Relaxed structures: amorphous Si19Se48.6Te32.4

A learned potential made each cell by melting and quenching, and set its density. DFT then relaxed only the atoms.

A cell of the glass (Se39Si15Te26), relaxed in r2SCAN-D3:
80
Lattice="14.0057 0 0 0 14.0057 0 0 0 14.0057" pbc="T T T"
Se 6.424 4.513 0.215
Te 1.339 1.222 0.703
Te 8.742 7.522 1.311
Se 2.687 7.641 1.611
Se 0.25 4.533 1.733
Te 5.932 7.764 1.696
Te 3.303 11.364 1.8
Se 8.237 11.803 1.88
Se 7.899 1.569 2.033
Te 1.477 9.595 2.803
Se 11.108 0.04 2.911
Si 8.859 13.718 2.977
Te 1.995 5.821 3.293
Se 5.944 9.487 3.561
Se 7.416 4.764 3.726
Se 9.584 7.5 3.693
Se 11.072 3.887 3.801
Si 7.289 2.513 4.029
Te 0.465 0.87 4.243
Se 0.07 12.265 4.222
Te 4.756 2.163 4.392
Si 9.471 5.368 4.514
Se 11.206 10.34 4.456
Si 11.847 12.533 4.5
Se 0.808 3.65 4.903
Se 7.894 13.502 5.05
Te 3.913 12.278 5.11
Si 12.728 4.36 5.348
Se 9.173 10.389 5.734
Se 8.491 1.675 5.751
Se 12.713 6.621 5.751
Te 5.431 8.266 5.781
Te 4.528 4.37 6.033
Se 11.333 13.417 6.533
Te 3.473 10.108 6.7
Se 1.023 1.176 6.827
Se 9.181 5.742 6.778
Te 4.968 0.116 6.956
Si 10.323 11.537 7.344
Se 12.129 3.539 7.41
Si 11.396 5.691 7.376
Se 0.908 13.011 7.807
Se 11.912 10.078 8.243
Te 7.161 10.466 8.429
Te 3.871 3.167 8.468
Se 8.869 12.284 8.937
Se 1.557 6.063 9.014
Te 4.982 12.194 9.038
Se 11.885 6.763 9.334
Se 5.209 6.961 9.532
Te 1.626 8.577 9.604
Si 3.594 5.319 9.703
Si 13.916 13.588 9.757
Se 6.244 0.268 9.998
Se 11.62 13.7 10.078
Se 0.813 1.548 10.491
Se 11.107 9.878 10.454
Se 12.027 4.804 10.652
Se 7.03 3.276 10.996
Se 0.301 11.687 10.964
Si 12.034 11.777 11.264
Te 8.708 6.708 11.555
Te 3.163 4.244 11.95
Te 5.209 7.913 11.908
Te 2.448 8.48 12.168
Si 6.4 13.891 12.272
Si 10.83 5.656 12.403
Se 7.915 10.559 12.518
Si 5.402 3.257 12.592
Si 8.064 4.538 12.641
Te 13.518 1.568 12.726
Se 8.621 0.19 12.815
Te 5.575 11.589 12.861
Se 4.9 1.17 13.408
Se 10.043 3.799 13.509
Te 0.145 5.743 13.599
Se 11.972 7.15 13.68
Te 11.501 11.704 13.733
Si 9.004 12.129 13.744
Te 1.853 12.594 13.843

A cell of the glass (Se39Si15Te26), relaxed in r2SCAN-D3:
80
Lattice="14.0057 0 0 0 14.0057 0 0 0 14.0057" pbc="T T T"
Se 9.558 3.5 0.481
Si 13.165 7.908 0.567
Te 13.351 1.427 0.879
Si 7.909 1.957 0.964
Te 2.891 9.635 1.184
Se 3.577 5.458 1.638
Se 8.835 13.976 1.632
Te 8.714 9.204 1.658
Si 5.841 5.087 1.77
Se 12.484 9.733 1.785
Se 0.394 6.594 1.949
Te 11.423 2.827 2.119
Te 6.327 2.78 2.724
Se 8.935 6.896 2.742
Te 5.732 9.064 2.987
Se 0.5 10.106 3.093
Si 6.691 6.708 3.238
Te 12.561 5.758 3.587
Te 9.372 10.886 3.804
Se 5.633 12.834 4.145
Se 13.833 11.956 4.326
Se 2.605 3.988 4.718
Te 9.82 4.357 5.045
Te 12.295 8.079 5.047
Se 4.131 9.351 5.054
Te 9.806 0.566 5.183
Se 6.192 5.779 5.243
Se 2.376 0.415 5.374
Si 5.547 11.059 5.609
Te 12.467 1.041 5.653
Te 7.899 10.095 5.932
Si 4.524 13.807 5.898
Si 3.125 2.392 6.253
Te 2.283 6.025 6.321
Te 8.509 6.376 6.308
Se 5.319 1.815 6.621
Te 12.909 11.064 6.619
Se 9.097 2.473 6.709
Se 13.105 7.317 7.347
Se 4.733 12.148 7.456
Se 0.766 4.61 7.786
Se 5.616 7.349 8.085
Te 12.542 0.229 8.283
Se 2.39 2.979 8.349
Te 10.818 7.898 8.393
Te 0.844 11.018 8.502
Te 1.779 8.361 8.837
Te 9.837 12.395 8.821
Te 5.761 4.904 8.918
Te 8.512 4.741 9.065
Se 8.438 0.498 9.151
Se 8.016 10.689 9.555
Se 11.811 2.275 9.67
Te 4.416 8.874 9.678
Se 11.448 6.636 10.532
Si 9.84 1.576 10.618
Se 1.168 0.58 10.972
Se 8.949 3.524 11.362
Si 8.796 10.303 11.644
Se 2.662 11.186 11.64
Te 2.882 5.41 11.685
Se 3.96 3.107 11.758
Se 11.08 10.242 11.876
Si 10.593 8.023 12.11
Se 8.299 8.112 12.122
Se 10.457 0.14 12.313
Si 1.672 13.051 12.544
Si 2.169 1.938 12.558
Se 0.23 8.355 12.574
Se 6.84 1.179 13.068
Se 7.666 11.515 13.248
Se 4.358 8.547 13.337
Si 1.351 10.232 13.277
Si 8.489 13.658 13.391
Te 0.606 3.582 13.588
Se 6.403 5.423 13.582
Si 4.265 6.276 13.639
Se 13.975 12.016 13.666
Se 2.948 0.304 13.964
Se 11.261 6.811 13.951

A cell of the glass (Se39Si15Te26), relaxed in r2SCAN-D3:
80
Lattice="14.0057 0 0 0 14.0057 0 0 0 14.0057" pbc="T T T"
Se 13.134 6.541 0
Si 9.478 10.925 0.036
Te 1.365 3.514 0.056
Te 4.113 1.007 0.296
Te 5.438 11.082 0.445
Se 1.294 9.972 0.592
Te 7.293 1.924 1.212
Te 8.23 5.636 1.219
Se 6.129 4.177 1.522
Se 3.833 7.521 1.604
Te 11.522 7.164 1.85
Te 6.016 8.899 1.992
Se 9.2 10.347 2.246
Te 2.21 11.452 2.501
Se 10.105 0.122 2.596
Se 13.676 1.046 2.663
Se 3.967 1.092 2.955
Te 1.618 4.552 3.133
Si 6.215 0.881 3.248
Se 6.66 12.631 3.268
Si 8.95 12.345 3.386
Se 12.643 11.695 3.519
Se 12.082 4.49 3.556
Te 13.255 8.166 3.842
Si 12.076 13.901 3.851
Te 9.874 3.574 4.111
Te 13.876 2.684 4.638
Te 2.491 10.355 4.92
Se 7.176 1.844 5.089
Se 11.105 8.638 5.111
Se 5.66 5.325 5.275
Si 11.461 10.894 5.282
Se 9.389 11.855 5.593
Te 1.606 5.798 5.687
Te 6.2 7.774 5.712
Se 12.058 0.84 5.856
Se 3.57 2.529 6.105
Se 0.41 9.677 6.388
Si 3.753 4.8 6.472
Te 9.234 4.937 6.501
Si 5.615 1.763 6.756
Se 12.816 11.282 7.116
Se 11.718 5.025 7.156
Se 5.424 13.592 7.351
Te 8.213 7.757 7.575
Se 1.947 12.769 8.221
Se 6.676 2.89 8.425
Se 3.878 5.377 8.688
Si 3.835 13.807 8.984
Se 0.195 7.312 9.101
Se 3.34 9.175 9.135
Se 7.028 9.509 9.221
Si 11.646 4.568 9.38
Te 11.867 8.543 9.384
Si 4.806 3.473 9.569
Se 13.695 1.47 9.661
Se 3.202 1.842 9.808
Te 0.075 4.033 9.797
Si 2.618 11.245 9.779
Se 10.229 2.856 9.964
Se 10.905 13.226 10.255
Te 9.135 10.084 10.445
Si 1.553 8.569 10.451
Si 11.727 1.299 10.718
Se 4.359 12.407 10.717
Te 10.869 6.461 10.883
Se 0.776 10.648 10.991
Te 7.571 5.565 11.102
Te 5.315 4.095 11.919
Se 2.034 7.214 12.256
Se 4.665 9.58 12.542
Si 10.72 13.159 12.538
Te 8.675 8.823 12.896
Se 11.69 1.171 13.034
Te 9.147 4.351 13
Se 8.554 12.876 13.258
Se 11.682 11.358 13.538
Te 1.493 0.756 13.616
Se 12.869 4.242 13.691
Si 3.007 8.66 13.791

A cell of the glass (Se39Si16Te26), relaxed in r2SCAN-D3:
81
Lattice="14.0507 0 0 0 14.0507 0 0 0 14.0507" pbc="T T T"
Si 12.062 4.58 0.107
Se 2.925 0.406 0.211
Se 9.036 9.568 0.755
Se 6.332 12.291 0.922
Se 13.643 5.973 1.011
Se 12.834 9.682 1.007
Si 4.855 10.546 1.046
Se 9.769 13.271 1.028
Se 11.844 2.588 1.192
Te 7.483 2.107 1.336
Se 3.842 7.42 1.422
Si 8.374 11.565 1.626
Si 8.772 4.274 1.729
Se 5.741 8.702 2.035
Se 5.159 2.932 2.088
Si 10.872 9.404 2.13
Se 2.969 11.157 2.237
Si 1.964 0.575 2.264
Se 13.994 13.55 2.442
Se 7.387 5.881 2.558
Te 1.667 2.987 2.949
Si 12.922 6.904 3.002
Se 10.678 7.305 3.023
Se 13.911 9.002 3.047
Te 10.653 3.522 3.255
Te 3.765 13.286 3.457
Si 5.953 4.432 3.617
Se 8.375 11.484 3.895
Te 10.902 11.105 4.031
Se 4.4 5.874 4.423
Te 13.26 0.2 4.827
Se 13.556 5.734 4.813
Te 6.977 0.826 5.197
Te 7.526 3.548 5.372
Te 1.077 2.248 5.516
Se 9.6 0.705 5.779
Te 8.261 7.949 6.249
Te 4.198 1.082 6.288
Te 0.278 7.847 6.357
Te 3.125 4.907 6.511
Te 5.816 9.173 6.533
Te 1.064 11.714 6.986
Te 11.83 8.79 7.094
Te 6.411 11.869 7.173
Se 2.437 9.676 7.472
Se 4.655 3.235 7.602
Te 9.079 11.499 7.89
Si 9.492 13.994 7.903
Te 11.532 3.23 8.327
Te 11.853 0.437 8.672
Si 8.734 7.263 8.665
Se 11.012 6.914 8.827
Se 7.787 1.058 8.985
Te 2.169 13.26 8.972
Te 1.319 2.257 9.258
Se 1.331 5.029 9.353
Se 7.659 5.357 9.449
Se 4.361 7.157 9.449
Se 7.743 8.757 10.113
Te 11.52 10.739 10.11
Se 14.033 10.062 10.274
Si 6.376 6.969 10.507
Si 3.063 5.668 10.669
Se 4.561 0.392 10.823
Te 10.663 4.176 10.756
Si 3.046 2.1 11.103
Si 8.03 0.403 11.172
Te 1.129 11.988 11.294
Se 4.346 3.936 11.447
Se 8.115 12.198 11.592
Se 10.014 1.058 12.07
Se 12.916 4.103 12.089
Se 6.275 1.316 12.331
Se 2.195 6.905 12.398
Se 11.69 11.617 12.563
Se 1.484 1.539 12.694
Se 6.093 6.604 12.743
Si 9.884 12.941 12.814
Se 4.319 10.022 12.907
Si 4.147 7.76 13.238
Te 9.745 5.537 13.808

A cell of the glass (Se39Si15Te26), relaxed in r2SCAN-D3:
80
Lattice="14.0057 0 0 0 14.0057 0 0 0 14.0057" pbc="T T T"
Te 13.844 4.91 0.363
Se 9.653 10.25 0.449
Se 10.075 0.184 0.545
Si 10.902 8.363 0.54
Se 2.184 5.734 0.599
Se 13.145 8.85 0.611
Te 4.694 12.456 0.762
Te 5.312 4.697 1.216
Te 5.503 8.488 1.278
Te 12.084 1.444 1.474
Te 3.156 9.795 1.861
Se 7.628 4.736 2.283
Se 9.959 7.358 2.341
Si 9.05 9.48 2.537
Se 1.011 12.463 2.57
Te 2.467 7.129 2.875
Te 10.769 3.349 3.007
Se 6.893 9.833 3.128
Se 6.446 1.552 3.463
Se 2.717 1.767 3.544
Te 12.396 11.192 3.471
Te 13.866 6.921 3.825
Si 2.132 13.585 4.084
Si 6.853 3.706 4.166
Se 9.96 10.542 4.293
Se 4.294 12.735 4.267
Si 4.578 0.965 4.604
Te 12.704 3.548 4.93
Te 9.296 0.156 5.015
Te 13.768 9.388 4.982
Se 5.21 4.959 5.146
Se 7.949 7.372 5.633
Se 11.7 13.86 5.822
Se 8.401 3.649 5.852
Se 1.215 13.745 6.222
Si 7.074 5.411 6.432
Se 1.671 3.687 6.468
Te 10.33 6.909 6.463
Se 4.617 1.451 6.836
Si 2.346 1.556 7.045
Te 11.911 2.039 7.101
Te 7.412 11.12 7.388
Te 8.066 13.815 7.39
Se 11.224 10.609 7.526
Te 4.707 11.294 7.747
Se 0.348 7.842 8.008
Se 10.52 8.457 8.4
Si 1.433 3.832 8.734
Se 6.653 5.461 8.683
Se 0.826 10.014 8.805
Si 12.735 10.872 9.216
Se 1.942 1.691 9.31
Te 8.862 4.426 9.44
Se 13.392 4.662 9.431
Se 13.373 13.066 9.443
Se 2.776 5.4 9.71
Si 0.747 6.467 9.806
Se 4.774 12.429 10.024
Te 7.432 9.338 10.167
Te 10.027 12.033 11.044
Se 11.727 10.106 11.118
Si 7.866 3.067 11.322
Si 5.619 10.719 11.304
Si 12.126 13.406 11.343
Se 8.13 0.769 11.398
Se 11.772 1.666 11.414
Se 5.628 3.475 11.466
Se 3.735 9.456 11.511
Se 0.576 7.825 11.636
Te 7.29 7.462 12.245
Te 4.534 7.216 12.5
Te 1.194 11.563 12.609
Si 9.877 1.492 12.692
Se 10.906 6.914 12.738
Te 2.93 13.638 13.039
Se 9.209 3.628 13.101
Si 13.132 7.058 13.218
Se 6.573 11.609 13.165
Se 13.093 12.768 13.349
Te 5.356 2.377 13.768

A cell of the glass (Se39Si15Te26), relaxed in r2SCAN-D3:
80
Lattice="14.0057 0 0 0 14.0057 0 0 0 14.0057" pbc="T T T"
Te 4.48 4.651 0.252
Si 5.195 12.131 0.353
Te 1.78 4.728 0.706
Te 8.821 8.169 0.749
Te 2.674 1.044 0.798
Se 3.211 11.182 0.998
Se 12.133 2.189 1.374
Si 9.883 2.414 1.826
Se 9.318 10.307 2.082
Se 6.296 12.765 2.246
Se 12.697 12.403 2.285
Se 4.819 2.598 2.444
Te 1.991 7.004 2.385
Te 7.191 7.132 2.723
Si 11.88 0.473 2.846
Se 5.697 9.208 2.76
Se 9.15 4.286 2.925
Te 13.336 7.452 2.949
Se 9.601 0.491 3.044
Si 7.28 10.827 2.997
Se 12.865 4.937 3.094
Te 2.928 3.027 4.034
Se 2.073 12.365 4.159
Si 13.818 12.752 4.248
Si 10.898 4.884 4.302
Se 13.18 0.878 4.687
Te 3.29 5.588 4.725
Se 10.192 6.975 4.929
Se 8.003 11.354 5.107
Se 2.002 8.78 5.733
Te 4.776 0.066 5.759
Se 10.881 3.347 5.941
Si 1.499 11.001 5.894
Se 13.252 11.333 5.929
Te 6.9 1.647 6.19
Te 5.787 11.46 6.339
Te 5.899 8.017 6.443
Te 6.081 5.123 6.468
Se 13.366 6.282 6.693
Si 11.236 7.049 6.963
Te 13.04 3.873 7.452
Se 11.079 9.223 7.599
Se 2.678 11.487 7.794
Si 2.614 9.17 7.908
Se 12.425 0.499 8.519
Se 6.974 0.822 8.639
Te 3.069 2.843 8.567
Se 4.52 8.154 8.583
Se 10.141 6.048 8.724
Se 1.523 4.888 8.852
Se 9.719 12.127 8.919
Te 6.908 4.971 9.071
Si 10.096 8.232 9.416
Se 1.044 8.404 9.379
Si 10.528 0.083 9.775
Te 8.89 1.999 9.764
Se 8.027 9.126 9.863
Se 13.421 11.375 9.869
Te 4.865 3.555 10.443
Si 13.26 13.588 10.454
Si 8.951 11.023 10.77
Si 1.062 10.164 10.865
Se 1.103 0.645 11.18
Se 3.127 11.067 11.158
Se 11.327 8.103 11.318
Te 1.144 5.014 11.467
Se 7.554 12.47 11.815
Te 4.387 6.377 11.944
Se 11.461 13.943 11.864
Te 13.053 3.306 11.97
Te 10.653 10.28 12.491
Te 9.076 4.613 12.881
Se 0.72 9.251 12.946
Se 6.281 10.689 12.93
Si 2.899 9.923 13.125
Te 4.757 0.308 13.16
Se 11.531 4.942 13.324
Te 0.674 13.6 13.508
Se 4.441 8.352 13.653
Se 8.616 2.293 13.934
